Relaxed point defects in CdSnPSb (I212121)

Each is one defect in a periodic cell, named by the atoms that it adds and removes. Nearby atoms may have rearranged, and its site needn't be the most stable one. Unless it was free, the lattice is the bulk crystal's, which may come from another functional.

One interstitial Sb atom (Cd12P12Sb13Sn12, charge -3), relaxed in r2SCAN+rVV10:
49
Lattice="9.3976 3.0631 6.1474 9.3976 -3.0631 -6.1474 0 12.2522 0" pbc="T T T"
Cd 9.291 -1.431 -4.644
Cd 9.938 4.542 -4.298
Sn 6.913 8.22 -3.876
Sb 6.812 5.364 -3.638
P 11.117 9.399 -3.362
P 7.62 -0.072 -3.134
P 13.981 6.057 -3.129
P 11.239 2.806 -3.011
P 8.909 5.549 -2.216
Cd 9.414 8.005 -2.154
Cd 3.157 7.588 -2.037
Cd 9.276 1.485 -1.916
Cd 2.687 1.227 -1.695
Sn 12.568 10.669 -1.721
Sn 12.509 4.573 -1.633
Cd 15.316 7.65 -1.581
Sn 6.121 10.787 -1.59
Sn 5.745 3.991 -1.484
Sb 17.09 0.145 -0.234
Sb 1.424 3.196 -0.157
Sb 1.674 9.101 -0.154
Sb 10.92 0.082 -0.149
Sb 14.156 2.951 -0.1
Sb 4.654 6.142 -0.106
Sb 10.946 6.286 -0.065
Sb 7.849 9.15 -0.097
Sb 7.796 2.849 0.031
Sb 4.65 0.212 0.054
Sb 14.23 9.543 0.162
Sb 17.094 6.503 0.355
Sn 9.382 4.6 1.55
Sn 3.194 4.476 1.566
Cd 6.287 7.627 1.65
Cd 12.703 7.67 1.605
Sn 3.148 10.718 1.589
Sn 9.428 10.725 1.581
Cd 12.449 1.576 1.66
Sn 15.537 4.581 1.685
Cd 6.417 1.363 1.944
P 10.868 9.117 2.905
P 10.628 2.851 2.979
P 4.661 2.977 2.97
P 7.972 6.181 2.951
P 14.108 12.4 3.016
P 13.702 5.72 3.06
P 7.87 11.947 3.208
Cd 6.236 4.671 4.053
Sn 9.152 7.95 4.446
Sn 9.227 13.653 4.521

One interstitial Sb atom (Cd12P12Sb13Sn12, charge +2, atomic moments summing to 0.6 μB), relaxed in r2SCAN+rVV10:
49
Lattice="9.3976 3.0631 6.1474 9.3976 -3.0631 -6.1474 0 12.2522 0" pbc="T T T"
Cd 9.509 4.728 -4.353
Cd 9.401 -1.505 -4.253
P 5.086 3.432 -3.229
P 7.761 0.078 -3.058
P 7.913 6.313 -3.111
P 4.862 9.155 -3.056
P 11.19 9.249 -3.059
P 13.982 0.147 -3.007
P 11.055 3.179 -3.018
P 14.035 5.949 -2.852
Cd 9.395 1.631 -1.793
Cd 3.079 7.735 -1.822
Cd 9.526 7.786 -1.77
Cd 15.639 1.666 -1.706
Cd 15.611 7.573 -1.703
Sn 6.306 10.733 -1.709
Sn 6.453 4.874 -1.64
Sn 12.552 10.832 -1.592
Cd 3.823 2.411 -1.393
Sn 12.485 4.55 -1.436
Sb 1.677 0.039 -0.666
Sb 17.274 0.077 -0.096
Sb 1.517 9.332 -0.143
Sb 4.571 12.207 -0.075
Sb 10.941 0.183 0.016
Sb 7.802 3.072 -0.008
Sb 4.675 6.329 -0.031
Sb 17.353 6.289 0.024
Sb 7.78 9.071 -0.046
Sb 14.118 9.185 -0.007
Sb 1.572 3.15 0.053
Sb 10.941 6.246 0.121
Sb 14.085 2.984 0.19
Sn 9.309 10.746 1.509
Cd 6.009 1.738 1.639
Sn 15.753 4.679 1.615
Sn 15.729 10.77 1.623
Sn 9.35 4.623 1.728
Sn 3.167 4.762 1.723
Cd 6.253 7.656 1.831
Cd 12.501 7.818 1.791
Cd 12.546 1.454 1.917
Sn 3.216 10.522 1.878
P 7.431 12.045 2.682
P 10.519 2.695 3.022
P 10.803 9.326 3.032
P 7.923 6.184 3.13
Sn 8.822 13.372 4.256
Sn 9.414 7.756 4.45

One interstitial Sn atom (Cd12P12Sb12Sn13, charge +4), loosely relaxed in r2SCAN+rVV10:
49
Lattice="9.3976 3.0631 6.1474 9.3976 -3.0631 -6.1474 0 12.2522 0" pbc="T T T"
Cd 9.396 -1.628 -4.393
Cd 9.659 4.779 -4.046
P 5.005 3.113 -3.227
P 11.108 9.153 -3.181
P 7.51 6.14 -3.106
P 14.052 6.178 -3.018
P 7.875 -0.164 -2.93
P 11.198 3.076 -2.95
P 4.699 9.346 -2.948
Cd 15.61 1.495 -1.886
Cd 3.045 7.686 -1.859
Cd 9.444 7.736 -1.853
Sn 12.435 10.847 -1.871
Cd 2.993 1.549 -1.803
Cd 9.494 1.527 -1.798
Cd 15.707 7.685 -1.822
Sn 12.66 4.617 -1.555
Sn 6.27 10.729 -1.532
Sn 6.227 4.585 -1.447
Sb 17.191 0.107 -0.071
Sb 10.9 6.153 -0.078
Sb 11.037 0.084 0.041
Sb 4.71 0.208 -0.044
Sb 7.826 2.858 -0.017
Sb 14.149 2.907 0.008
Sb 1.474 3.051 -0.023
Sb 4.615 6.308 -0.029
Sb 7.774 8.998 -0.01
Sb 1.576 9.104 0.035
Sb 13.767 9.388 0.176
Sb 17.743 5.843 0.358
Sn 15.764 7.651 1.199
Sn 9.361 10.692 1.53
Sn 9.352 4.53 1.556
Sn 3.101 4.666 1.581
Sn 3.224 10.741 1.571
Sn 15.829 4.272 1.722
Sn 15.516 11.019 1.693
Cd 12.504 1.63 1.846
Cd 12.313 7.542 1.819
Cd 6.198 7.644 1.844
Cd 6.298 1.461 1.858
P 4.593 3.089 2.927
P 7.868 6.045 2.965
P 10.813 9.227 3.023
P 10.797 3.079 3.056
P 7.987 12.21 3.113
Sn 9.384 7.576 4.25
Sn 9.412 13.777 4.542

One interstitial Sn atom (Cd12P12Sb12Sn13, charge +1, atomic moments summing to 0.6 μB), relaxed in r2SCAN+rVV10:
49
Lattice="9.3976 3.0631 6.1474 9.3976 -3.0631 -6.1474 0 12.2522 0" pbc="T T T"
Cd 9.32 -1.561 -4.344
Cd 9.634 4.29 -4.218
P 13.934 6.039 -3.169
P 7.662 6.17 -3.211
P 14.062 -0.02 -3.051
P 4.848 3.102 -3.08
P 11.081 9.262 -3.081
P 7.696 -0.05 -3.017
P 11.227 2.863 -2.93
P 4.491 9.407 -2.77
Cd 9.368 7.681 -1.967
Cd 15.764 1.51 -1.853
Cd 15.525 7.515 -1.883
Cd 9.366 1.45 -1.748
Cd 3.221 1.642 -1.744
Sn 6.324 4.608 -1.66
Cd 2.985 7.595 -1.666
Sn 12.583 4.56 -1.593
Sn 12.538 10.771 -1.63
Sn 6.225 10.766 -1.496
Sb 10.981 6.306 -0.155
Sb 1.546 2.943 0.045
Sb 7.849 2.975 0.023
Sb 14.227 2.969 -0.045
Sb 17.264 6.118 0.014
Sb 4.714 6.198 -0.013
Sb 7.858 9.063 -0.025
Sb 1.48 9.222 0.025
Sb 17.21 12.244 0.003
Sb 10.962 0.08 0.07
Sb 4.716 0.172 0.105
Sb 14.131 9.229 0.064
Sn 17.222 9.166 0.135
Sn 9.435 4.717 1.499
Sn 3.218 4.511 1.618
Cd 12.557 1.645 1.714
Sn 15.668 4.56 1.711
Cd 12.564 7.614 1.738
Sn 9.401 10.679 1.661
Sn 3.117 10.773 1.656
Cd 6.303 7.625 1.775
Cd 6.358 1.505 1.907
Sn 15.387 11.076 1.922
P 11.059 3.348 2.878
P 7.981 6.128 3.036
P 10.907 9.147 3.033
P 8.041 12.261 3.178
Sn 9.611 14.083 4.284
Sn 9.478 7.62 4.465

P in place of one Cd atom (Cd11P13Sb12Sn12, charge +1), loosely relaxed in r2SCAN+rVV10:
48
Lattice="9.3976 3.0631 6.1474 9.3976 -3.0631 -6.1474 0 12.2522 0" pbc="T T T"
Cd 9.383 4.557 -4.32
P 9.65 -1.704 -4.227
P 7.674 -0.003 -3.383
P 11.18 9.116 -3.298
P 7.687 6.119 -3.074
P 14.079 6.065 -3.066
P 14.063 0.006 -2.972
P 11.034 3.032 -3.018
P 4.633 3.183 -3.01
P 4.784 9.189 -3.046
Cd 9.246 1.425 -1.907
Cd 9.427 7.687 -1.905
Cd 3.12 1.441 -1.804
Cd 3.092 7.647 -1.815
Cd 15.674 7.684 -1.814
Sn 6.353 10.769 -1.755
Cd 15.704 1.662 -1.748
Sn 12.535 4.58 -1.654
Sn 12.495 10.727 -1.657
Sn 6.205 4.627 -1.603
Sb 4.808 0.085 -0.057
Sb 7.831 2.986 -0.051
Sb 11.014 6.292 -0.072
Sb 7.836 9.097 -0.068
Sb 10.859 0.054 -0.027
Sb 14.067 3.008 0.035
Sb 4.59 6.181 0.045
Sb 17.15 6.231 0.048
Sb 1.546 9.073 0.004
Sb 14.128 9.157 -0.013
Sb 17.409 0.258 0.193
Sb 1.554 2.795 0.175
Sn 9.445 4.615 1.547
Sn 3.324 10.587 1.508
Cd 12.504 1.458 1.744
Sn 15.481 4.727 1.707
Cd 6.293 7.607 1.749
Sn 9.338 10.694 1.69
Sn 15.686 10.783 1.678
Cd 6.28 1.579 1.8
Sn 3.128 4.551 1.771
Cd 12.471 7.796 1.8
P 10.871 3.055 3.01
P 7.975 6.098 3.036
P 7.931 12.324 3.116
P 10.773 9.144 3.17
Sn 9.31 7.575 4.64
Sn 9.445 13.846 4.551

Cd in place of one P atom (Cd13P11Sb12Sn12, charge -1), relaxed in r2SCAN+rVV10:
48
Lattice="9.3976 3.0631 6.1474 9.3976 -3.0631 -6.1474 0 12.2522 0" pbc="T T T"
Cd 9.501 4.569 -4.408
Cd 8.975 -1.529 -4.31
P 7.665 5.964 -3.159
P 11.149 3.063 -3.08
P 4.921 9.19 -3.081
Cd 10.891 9.182 -3.078
P 7.664 0.16 -3.001
Cd 3.181 7.651 -1.939
Cd 9.498 1.559 -1.756
Cd 15.723 1.696 -1.847
Cd 8.968 7.656 -1.843
Cd 15.678 7.693 -1.793
Sn 12.582 10.896 -1.762
Cd 3.091 1.546 -1.673
Sn 6.189 4.531 -1.662
Sn 12.584 4.604 -1.631
Sn 6.267 10.788 -1.596
Sb 10.887 6.306 -0.213
Sb 17.147 0.031 -0.115
Sb 1.68 9.052 -0.091
Sb 14.039 9.178 -0.087
Sb 7.84 2.976 -0.024
Sb 14.09 2.956 0.038
Sb 4.694 6.23 -0.046
Sb 17.235 6.214 0.013
Sb 11.068 0.133 0.075
Sb 7.742 9.156 0.108
Sb 4.642 12.265 0.079
Sb 1.494 2.881 0.2
Sn 3.187 4.584 1.621
Sn 9.472 4.608 1.558
Sn 15.586 4.658 1.649
Sn 9.467 10.718 1.63
Sn 15.668 10.653 1.585
Cd 12.486 7.639 1.661
Sn 3.188 10.542 1.75
Cd 6.284 1.497 1.785
Cd 6.326 7.487 1.842
Cd 12.571 1.532 1.923
P 4.758 3.194 3.047
P 10.899 3.113 3.081
P 8.099 6.123 3.072
P 14.057 6.125 3.068
P 4.76 9.055 3.091
P 10.898 9.137 3.055
P 8.004 12.252 3.07
Sn 9.471 13.783 4.508
Sn 9.472 7.643 4.581

Cd in place of one P atom (Cd13P11Sb12Sn12, charge -3), relaxed in r2SCAN+rVV10:
48
Lattice="9.3976 3.0631 6.1474 9.3976 -3.0631 -6.1474 0 12.2522 0" pbc="T T T"
Cd 9.52 4.451 -4.238
Cd 9.262 -1.883 -4.009
P 7.611 5.933 -3.187
P 7.739 0.021 -3.086
P 4.917 9.166 -3.066
P 11.162 2.956 -2.932
Cd 11.182 8.82 -2.775
Cd 8.731 7.871 -2.054
Cd 3.152 7.629 -1.92
Cd 15.627 7.649 -1.798
Cd 2.994 1.493 -1.651
Cd 9.334 1.513 -1.656
Cd 15.664 1.664 -1.742
Sn 12.523 4.764 -1.684
Sn 12.567 10.913 -1.724
Sn 6.176 4.494 -1.642
Sn 6.268 10.807 -1.61
Sb 10.9 6.745 -0.595
Sb 17.254 0.082 -0.051
Sb 14.059 9.222 -0.072
Sb 13.969 3.049 0.033
Sb 4.688 6.208 -0.028
Sb 1.665 8.92 0.039
Sb 4.73 0.108 0.065
Sb 11.038 0.129 0.119
Sb 8.012 3.248 0.065
Sb 17.224 6.234 0.06
Sb 7.677 9.147 0.142
Sb 1.439 2.847 0.268
Sn 3.168 4.564 1.649
Sn 9.917 4.823 1.633
Cd 12.483 7.607 1.612
Sn 3.312 10.536 1.613
Sn 15.692 10.687 1.554
Cd 6.458 1.604 1.734
Sn 15.604 4.601 1.667
Sn 9.475 10.652 1.658
Cd 6.397 7.344 1.884
Cd 12.562 1.531 1.986
P 4.768 3.157 3.048
P 4.821 9.003 2.989
P 8.128 6.011 3.132
P 14.036 6.061 3.074
P 10.888 9.052 3.089
P 7.976 12.18 3.086
P 10.836 2.929 3.221
Sn 9.415 7.59 4.635
Sn 9.442 13.63 4.62

Cd in place of one Sb atom (Cd13P12Sb11Sn12, charge -1), loosely relaxed in r2SCAN+rVV10:
48
Lattice="9.3976 3.0631 6.1474 9.3976 -3.0631 -6.1474 0 12.2522 0" pbc="T T T"
Cd 9.294 4.562 -4.408
Cd 9.386 -1.681 -3.991
P 7.735 0.066 -3.065
P 11.079 3.173 -3.13
P 7.691 6.111 -3.072
P 14.001 6.167 -3.119
P 4.822 9.267 -3.061
P 13.983 0.059 -3
P 11.121 9.101 -2.865
Cd 9.436 1.672 -1.861
Cd 15.714 1.615 -1.839
Cd 15.795 7.508 -1.784
Cd 3.198 7.69 -1.783
Sn 6.176 4.59 -1.652
Sn 12.501 4.677 -1.673
Cd 9.287 7.602 -1.693
Sn 12.641 10.703 -1.56
Sn 6.227 10.832 -1.596
Sb 10.906 0.05 -0.092
Sb 14.05 2.997 -0.064
Sb 17.454 5.955 -0.143
Sb 17.31 0.218 0.048
Sb 4.549 0.275 -0.038
Cd 1.564 2.211 -0.013
Sb 7.754 2.939 -0.045
Sb 4.429 5.952 0.029
Sb 1.546 9.116 -0.001
Sb 7.696 9.106 0.033
Sb 14.243 9.058 0.001
Sb 10.963 6.239 0.054
Sn 15.692 4.593 1.521
Sn 9.299 4.595 1.556
Sn 3.092 10.777 1.624
Sn 9.33 10.752 1.616
Sn 15.694 10.787 1.645
Cd 12.5 1.455 1.706
Sn 2.76 4.274 1.687
Cd 6.058 7.514 1.705
Cd 12.476 7.868 1.77
Cd 6.194 1.582 1.863
P 10.772 2.996 2.923
P 14.182 6.178 2.922
P 7.929 6.183 2.985
P 10.826 9.336 3.078
P 7.876 12.291 3.085
Cd 12.549 4.504 3.949
Sn 9.776 7.349 4.413
Sn 9.38 13.81 4.516

Cd in place of one Sb atom (Cd13P12Sb11Sn12, charge -2, atomic moments summing to 0.5 μB), relaxed in r2SCAN+rVV10:
48
Lattice="9.3976 3.0631 6.1474 9.3976 -3.0631 -6.1474 0 12.2522 0" pbc="T T T"
Cd 9.33 4.534 -4.413
Cd 9.44 -1.635 -4.1
P 7.731 0.023 -3.077
P 11.105 3.129 -3.126
P 7.712 6.088 -3.085
P 13.994 6.156 -3.127
P 4.83 9.251 -3.074
P 14.023 0.053 -2.968
P 11.106 9.097 -2.89
Cd 9.44 1.606 -1.888
Cd 15.727 1.591 -1.757
Cd 15.759 7.541 -1.807
Cd 3.186 7.691 -1.808
Sn 6.2 4.586 -1.655
Sn 12.497 4.67 -1.661
Cd 9.29 7.614 -1.718
Sn 12.632 10.682 -1.578
Sn 6.195 10.845 -1.589
Sb 17.412 6.011 -0.16
Sb 10.946 0.061 -0.091
Sb 4.476 0.282 -0.058
Sb 7.751 2.892 -0.069
Cd 1.571 2.441 0.039
Sb 14.064 3.029 -0.026
Sb 4.522 6.039 0.014
Sb 14.176 9 0.003
Sb 1.551 9.11 -0.01
Sb 7.729 9.139 0.013
Sb 17.296 0.145 0.087
Sb 10.918 6.21 0.063
Sn 15.722 4.619 1.55
Sn 9.276 4.542 1.562
Sn 15.662 10.722 1.63
Sn 3.089 10.772 1.628
Sn 9.362 10.758 1.607
Cd 12.516 1.472 1.729
Sn 2.899 4.324 1.653
Cd 6.136 7.562 1.71
Cd 6.153 1.551 1.827
Cd 12.447 7.792 1.803
P 10.774 2.989 2.949
P 7.908 6.136 2.993
P 14.198 6.161 2.95
P 10.818 9.31 3.084
P 7.879 12.29 3.054
Cd 12.419 4.642 4.017
Sn 9.702 7.353 4.435
Sn 9.361 13.793 4.511

Cd in place of one Sn atom (Cd13P12Sb12Sn11, charge -2), relaxed in r2SCAN+rVV10:
48
Lattice="9.3976 3.0631 6.1474 9.3976 -3.0631 -6.1474 0 12.2522 0" pbc="T T T"
Cd 9.398 4.594 -4.423
Cd 9.391 -1.568 -4.229
P 14.014 0.018 -3.079
P 4.835 3.02 -3.064
P 11.089 3.105 -3.128
P 7.715 6.102 -3.126
P 14.027 6.14 -3.096
P 7.715 0.009 -3.033
P 11.104 9.16 -3.021
Cd 3.119 1.507 -1.801
Cd 9.482 1.538 -1.813
Cd 15.679 1.563 -1.801
Cd 3.121 7.597 -1.815
Cd 9.316 7.658 -1.798
Cd 15.673 7.748 -1.821
Sn 12.545 4.622 -1.665
Sn 6.279 4.591 -1.644
Sn 6.253 10.652 -1.633
Sn 12.53 10.776 -1.606
Sb 17.227 6.19 -0.055
Sb 4.716 0.078 -0.013
Sb 7.855 2.966 -0.029
Sb 14.077 2.987 -0.007
Sb 4.723 6.206 0.02
Sb 10.963 6.23 -0.021
Sb 1.568 9.141 -0.048
Sb 14.052 9.084 0.015
Sb 7.873 9.162 -0.007
Sb 10.864 12.244 -0.008
Sb 17.222 0.121 0.056
Sb 1.555 2.899 0.065
Sn 3.139 4.58 1.621
Sn 9.408 4.596 1.62
Sn 15.694 4.575 1.62
Sn 3.137 10.729 1.627
Sn 15.624 10.716 1.622
Cd 12.438 1.476 1.693
Cd 9.388 10.681 1.749
Cd 6.266 1.548 1.81
Cd 6.333 7.687 1.75
Cd 12.531 7.608 1.866
P 14.145 12.253 3.038
P 10.845 3.051 3.063
P 7.974 6.135 3.077
P 10.893 9.111 3.096
P 7.917 12.314 3.06
Sn 9.481 7.626 4.534
Sn 9.324 13.808 4.507

Cd in place of one Sn atom (Cd13P12Sb12Sn11, charge -1, atomic moments summing to 0.5 μB), relaxed in r2SCAN+rVV10:
48
Lattice="9.3976 3.0631 6.1474 9.3976 -3.0631 -6.1474 0 12.2522 0" pbc="T T T"
Cd 9.363 4.572 -4.425
Cd 9.414 -1.555 -4.252
P 7.706 -0.006 -3.066
P 14.007 0.031 -3.072
P 4.828 3.012 -3.06
P 11.075 3.098 -3.122
P 7.713 6.109 -3.128
P 14.043 6.133 -3.101
P 11.104 9.145 -3.048
Cd 3.114 1.503 -1.803
Cd 9.418 1.55 -1.845
Cd 15.688 1.567 -1.812
Cd 3.141 7.594 -1.785
Cd 9.338 7.642 -1.826
Cd 15.658 7.752 -1.815
Sn 6.278 4.591 -1.651
Sn 12.537 4.618 -1.669
Sn 6.238 10.674 -1.642
Sn 12.529 10.746 -1.632
Sb 17.186 6.169 -0.054
Sb 10.8 12.209 -0.063
Sb 4.704 0.077 -0.004
Sb 17.233 0.143 0.048
Sb 14.03 2.935 -0.024
Sb 7.84 2.968 -0.02
Sb 4.786 6.25 0.032
Sb 10.97 6.235 -0.023
Sb 1.556 9.112 -0.041
Sb 14.053 9.096 0.024
Sb 7.964 9.232 -0.042
Sb 1.593 2.931 0.069
Sn 15.644 4.539 1.612
Sn 3.163 4.62 1.63
Sn 9.416 4.591 1.615
Sn 3.138 10.701 1.616
Sn 15.635 10.732 1.616
Cd 12.395 1.421 1.715
Cd 6.25 1.552 1.816
Cd 6.398 7.735 1.769
Cd 12.542 7.599 1.86
Cd 9.394 10.689 1.872
P 14.144 12.246 3.041
P 10.847 3.04 3.064
P 7.992 6.149 3.077
P 10.926 9.106 3.118
P 7.908 12.338 3.081
Sn 9.333 13.811 4.528
Sn 9.481 7.634 4.551

Sn in place of one Cd atom (Cd31P32Sb32Sn33, charge +2), relaxed in r2SCAN+rVV10:
128
Lattice="0 -12.2522 -12.2947 0 12.2522 -12.2947 12.5301 -12.2522 0" pbc="T T T"
Sn 9.41 -7.658 -23.015
Sn 3.129 -1.534 -23.009
Sn 0.005 1.532 -22.948
Cd 6.272 -4.598 -22.783
P 10.94 -9.221 -21.526
P 7.966 -6.155 -21.519
P 4.578 -3.042 -21.521
P 1.605 0.034 -21.521
Cd 6.266 -7.663 -20.26
Cd 12.492 -13.817 -20.212
Sn 3.136 -4.607 -20.087
Sn 9.422 -10.783 -20.048
Sb 7.86 -9.085 -18.473
Sb 4.711 -6.222 -18.454
Sb 7.817 -2.97 -18.459
Sb 4.679 -0.104 -18.46
Sb 10.979 -12.367 -18.395
Sb 10.941 -6.212 -18.442
Sb 1.587 -2.978 -18.447
Sb 1.559 3.18 -18.395
Sn 12.517 -16.846 -16.822
Sn 6.284 -10.719 -16.827
Sn 6.265 -4.6 -16.816
Sn 0.004 1.528 -16.78
Sn 6.254 1.535 -16.821
Sn 0.015 7.65 -16.82
Cd 3.139 -7.657 -16.66
Cd 9.393 -1.539 -16.662
Cd 9.386 -13.804 -16.61
Cd 9.4 -7.666 -16.627
Cd 3.128 -1.533 -16.628
Cd 3.151 4.614 -16.605
P 11.074 -15.32 -15.358
P 7.73 -12.248 -15.364
P 4.81 -9.18 -15.382
P 11.065 -9.191 -15.357
P 1.467 -6.132 -15.38
P 7.728 -6.128 -15.37
P 4.798 -3.072 -15.373
P 11.062 -3.064 -15.384
P 1.47 -0.004 -15.354
P 7.718 -0.019 -15.382
P 4.805 3.056 -15.359
P 1.461 6.131 -15.353
Cd 9.381 -16.83 -14.102
Cd 3.182 -10.775 -14.144
Cd 9.397 -10.723 -14.092
Cd 3.114 -4.581 -14.103
Cd 9.407 -4.608 -14.107
Cd 3.128 1.535 -14.089
Sn 12.475 -19.877 -13.966
Sn 6.271 -13.786 -13.929
Sn 6.278 -7.665 -13.922
Sn 0.002 -1.53 -13.914
Sn 6.247 -1.534 -13.924
Sn 0.002 4.589 -13.915
Sb 10.976 -18.247 -12.291
Sb 7.829 -15.401 -12.286
Sb 4.721 -12.142 -12.286
Sb 10.967 -12.149 -12.295
Sb 7.837 -9.283 -12.289
Sb 1.652 -9.187 -12.334
Sb 4.68 -6.037 -12.314
Sb 10.952 -6.04 -12.298
Sb 7.843 -3.154 -12.316
Sb 1.574 -3.147 -12.291
Sb 10.878 0.009 -12.342
Sb 4.692 0.093 -12.292
Sb 1.563 2.964 -12.291
Sb 7.809 2.959 -12.285
Sb 4.703 6.219 -12.288
Sb 1.556 9.067 -12.285
Sn 9.403 -13.776 -10.672
Sn 9.398 -7.663 -10.656
Sn 3.132 -1.529 -10.653
Sn 3.133 4.583 -10.672
Sn 3.171 -7.601 -10.571
Sn 9.363 -1.594 -10.581
Cd 6.29 -10.714 -10.478
Cd 0.02 -4.563 -10.479
Cd 6.264 -4.597 -10.498
Cd 12.518 -4.637 -10.487
Cd 0.001 1.53 -10.486
Cd 6.245 1.52 -10.479
P 10.863 -15.306 -9.227
P 7.944 -12.252 -9.219
P 4.611 -9.19 -9.201
P 10.863 -9.19 -9.22
P 1.675 -6.087 -9.183
P 7.927 -6.127 -9.226
P 4.607 -3.061 -9.224
P 10.866 -3.103 -9.195
P 1.669 0.002 -9.219
P 7.928 -0.001 -9.209
P 4.593 3.061 -9.22
P 1.674 6.115 -9.228
Cd 6.264 -13.774 -7.968
Cd 12.529 -7.66 -7.96
Cd 0 -1.525 -7.958
Cd 0.035 -7.623 -7.908
Cd 6.277 -7.644 -7.929
Cd 6.252 -1.535 -7.93
Sn 9.404 -16.836 -7.79
Sn 9.403 -10.719 -7.78
Sn 9.378 -4.62 -7.751
Sn 3.134 1.528 -7.78
Sn 3.122 -10.662 -7.745
Sn 3.161 -4.565 -7.743
Sb 10.961 -12.35 -6.154
Sb 1.569 3.164 -6.16
Sb 7.833 -9.101 -6.147
Sb 4.703 -6.218 -6.132
Sb 10.968 -6.234 -6.146
Sb 7.831 -2.964 -6.14
Sb 1.562 -2.949 -6.143
Sb 4.7 -0.081 -6.143
Sn 0.001 1.532 -4.55
Sn 6.267 -4.592 -4.511
Cd 9.388 -7.653 -4.348
Cd 3.145 -1.529 -4.346
P 11.064 -9.198 -3.095
P 7.731 -6.124 -3.07
P 4.802 -3.06 -3.071
P 1.461 0.011 -3.09
Cd 9.342 -10.663 -1.849
Cd 3.148 -4.603 -1.806
Sn 0.053 -1.569 -1.67
Sn 6.265 -7.65 -1.634

One Sb vacancy (Cd32P32Sb31Sn32, charge -1), relaxed in r2SCAN+rVV10:
127
Lattice="0 -12.2522 -12.2947 0 12.2522 -12.2947 12.5301 -12.2522 0" pbc="T T T"
Cd 6.29 -4.59 -22.817
P 8.003 -6.126 -21.592
P 4.625 -3.031 -21.551
P 10.963 -9.128 -21.506
P 1.737 0.065 -21.504
Cd 6.351 -7.674 -20.323
Cd 0.041 -1.493 -20.286
Sn 9.488 -10.701 -20.07
Sn 3.155 -4.568 -20.107
Sb 4.761 -6.211 -18.537
Sb 1.585 -2.954 -18.457
Sb 11.012 -12.346 -18.422
Sb 7.855 -9.082 -18.446
Sb 7.836 -2.995 -18.447
Sb 1.588 3.151 -18.418
Sb 10.907 -6.184 -18.33
Sb 4.742 -0.126 -18.345
Sn 6.216 -10.675 -16.809
Sn 0.038 -4.6 -16.795
Sn 6.261 -4.617 -16.808
Sn 0.031 1.534 -16.779
Sn 6.315 1.551 -16.786
Sn 0.008 7.705 -16.779
Cd 3.128 -7.565 -16.739
Cd 9.411 -1.523 -16.672
Cd 9.424 -13.774 -16.62
Cd 3.145 -1.583 -16.585
Cd 3.164 4.614 -16.634
Cd 9.335 -7.67 -16.544
P 11.087 -15.317 -15.351
P 7.701 -12.213 -15.398
P 4.725 -9.124 -15.37
P 1.476 -6.154 -15.367
P 7.772 -0.003 -15.352
P 4.835 3.076 -15.352
P 1.473 6.145 -15.362
P 11.073 -9.197 -15.345
P 7.671 -6.124 -15.29
P 4.809 -3.12 -15.322
P 11.066 -3.016 -15.334
P 1.488 -0.004 -15.339
Cd 9.375 -10.716 -14.078
Cd 2.787 -10.398 -14.105
Cd 3.177 -4.716 -14.051
Cd 9.387 -4.573 -14.081
Cd 3.17 1.531 -14.079
Cd 9.543 -16.943 -13.995
Sn 6.198 -13.69 -13.95
Sn 0.47 -8.156 -13.959
Sn 6.164 -7.639 -13.854
Sn 6.298 -1.551 -13.933
Sn 0.029 -1.548 -13.906
Sn 0.014 4.601 -13.925
Sb 11.287 -18.585 -12.459
Sb 7.804 -15.385 -12.37
Sb 4.542 -11.979 -12.392
Sb 10.948 -12.184 -12.301
Sb 7.797 -9.277 -12.287
Sb 10.965 -6.032 -12.3
Sb 1.6 -3.18 -12.297
Sb 4.744 0.086 -12.295
Sb 1.57 2.965 -12.297
Sb 7.9 2.987 -12.297
Sb 4.709 6.211 -12.301
Sb 1.586 9.15 -12.295
Sb 7.862 -3.12 -12.242
Sb 11.148 0.281 -12.207
Sb 4.405 -6.33 -12.126
Sn 9.529 -19.884 -10.722
Sn 9.375 -13.825 -10.682
Sn 3.168 -13.719 -10.683
Sn 9.384 -7.658 -10.675
Sn 3.161 -1.545 -10.681
Sn 9.486 -1.439 -10.66
Sn 3.138 4.589 -10.669
Sn 2.679 -8.149 -10.624
Cd 0.027 -4.717 -10.557
Cd 6.153 -4.687 -10.59
Cd 6.198 -10.73 -10.493
Cd 12.512 -10.74 -10.51
Cd 0.373 -10.384 -10.492
Cd 6.32 1.553 -10.508
Cd 0.019 7.677 -10.519
P 10.868 -15.396 -9.308
P 7.907 -12.269 -9.26
P 7.923 -6.104 -9.256
P 1.679 -0.012 -9.26
P 4.584 -9.193 -9.176
P 10.854 -9.187 -9.237
P 1.676 -6.165 -9.198
P 4.616 -3.068 -9.225
P 10.891 -3.038 -9.232
P 7.987 0.034 -9.201
P 4.61 3.057 -9.238
P 1.68 6.138 -9.238
Cd 0.007 -1.607 -8.052
Cd 6.265 -7.649 -7.969
Cd 6.297 -1.541 -7.966
Cd 0 4.604 -7.957
Cd 6.268 -13.773 -7.927
Cd 12.518 -19.803 -7.824
Sn 9.417 -16.861 -7.796
Sn 9.368 -10.725 -7.818
Sn 3.136 -4.613 -7.786
Sn 9.406 -4.582 -7.803
Sn 3.133 1.523 -7.808
Sn 3.225 -10.736 -7.69
Sb 10.949 -12.403 -6.265
Sb 7.851 -9.074 -6.155
Sb 10.979 -6.187 -6.156
Sb 1.57 -2.951 -6.158
Sb 4.715 -0.08 -6.172
Sb 1.561 3.135 -6.173
Sb 4.732 -6.192 -6.132
Sb 7.857 -2.955 -6.141
Sn 12.446 -10.749 -4.613
Sn 6.292 -4.571 -4.49
Cd 9.433 -7.638 -4.333
Cd 3.12 -1.47 -4.35
P 11.096 -9.197 -3.128
P 4.782 -3.027 -3.086
P 1.417 0.064 -3.1
P 7.768 -6.1 -3.043
Cd 9.482 -10.727 -1.805
Cd 3.139 -4.577 -1.79
Sn 6.312 -7.654 -1.621
Sn 0 -1.463 -1.607
